Relaxed crystal structures

BiPtBr (P4/nmm), relaxed in r2SCAN+rVV10:
{"group": "P4/nmm", "origin": 2, "cell": {"a": 3.909, "c": 9.878}, "sites": [["Pt", "2a", 0.75, 0.25, 0], ["Bi", "2c", 0.25, 0.25, 0.2033], ["Br", "2c", 0.25, 0.25, 0.6284]]}

BiPtI (R-3m), relaxed in r2SCAN+rVV10:
{"group": "R-3m", "cell": {"a": 3.999, "c": 37.545}, "sites": [["Pt", "6c", 0, 0, 0.3533], ["Bi", "6c", 0, 0, 0.7278], ["I", "6c", 0, 0, 0.1226]]}

IrPtB (P-3m1), relaxed in r2SCAN+rVV10:
{"group": "P-3m1", "cell": {"a": 2.813, "c": 10.621}, "sites": [["Ir", "2d", "1/3", "2/3", 0.1123], ["B", "2d", "1/3", "2/3", 0.7535], ["Pt", "2d", "1/3", "2/3", 0.3851]]}

HgPt3Te2 (R-3m), relaxed in r2SCAN+rVV10:
{"group": "R-3m", "cell": {"a": 5.525, "c": 17.508}, "sites": [["Hg", "3a", 0, 0, 0], ["Pt", "9e", 0.5, 0, 0], ["Te", "6c", 0, 0, 0.2141]]}

Pt3PbBi2 (R-3m), relaxed in r2SCAN+rVV10:
{"group": "R-3m", "cell": {"a": 5.537, "c": 17.232}, "sites": [["Pb", "3a", 0, 0, 0], ["Pt", "9e", 0.5, 0, 0], ["Bi", "6c", 0, 0, 0.198]]}

BiPtI (Cmcm), relaxed in r2SCAN+rVV10:
{"group": "Cmcm", "cell": {"a": 4.317, "b": 14.058, "c": 5.629}, "sites": [["Pt", "4a", 0, 0, 0], ["I", "4c", 0, 0.1742, 0.25], ["Bi", "4c", 0, 0.4168, 0.25]]}

PtTeS (P3m1), relaxed in r2SCAN+rVV10:
{"group": "P3m1", "cell": {"a": 3.827, "c": 4.959}, "sites": [["Pt", "1a", 0, 0, 0], ["Te", "1b", "1/3", "2/3", 0.2857], ["S", "1c", "2/3", "1/3", 0.7638]]}

PtMoS (P4/nmm), relaxed in r2SCAN+rVV10:
{"group": "P4/nmm", "origin": 2, "cell": {"a": 2.869, "c": 11.573}, "sites": [["Pt", "2c", 0.25, 0.25, 0.0894], ["Mo", "2c", 0.25, 0.25, 0.7495], ["S", "2c", 0.25, 0.25, 0.3705]]}

PtMoTe (P4/nmm), relaxed in r2SCAN+rVV10:
{"group": "P4/nmm", "origin": 2, "cell": {"a": 3.12, "c": 12.003}, "sites": [["Pt", "2c", 0.25, 0.25, 0.0726], ["Mo", "2c", 0.25, 0.25, 0.7924], ["Te", "2c", 0.25, 0.25, 0.3504]]}

BiPtCl (P4/nmm), relaxed in r2SCAN+rVV10:
{"group": "P4/nmm", "origin": 2, "cell": {"a": 3.924, "c": 8.865}, "sites": [["Pt", "2a", 0.75, 0.25, 0], ["Bi", "2c", 0.25, 0.25, 0.2252], ["Cl", "2c", 0.25, 0.25, 0.617]]}
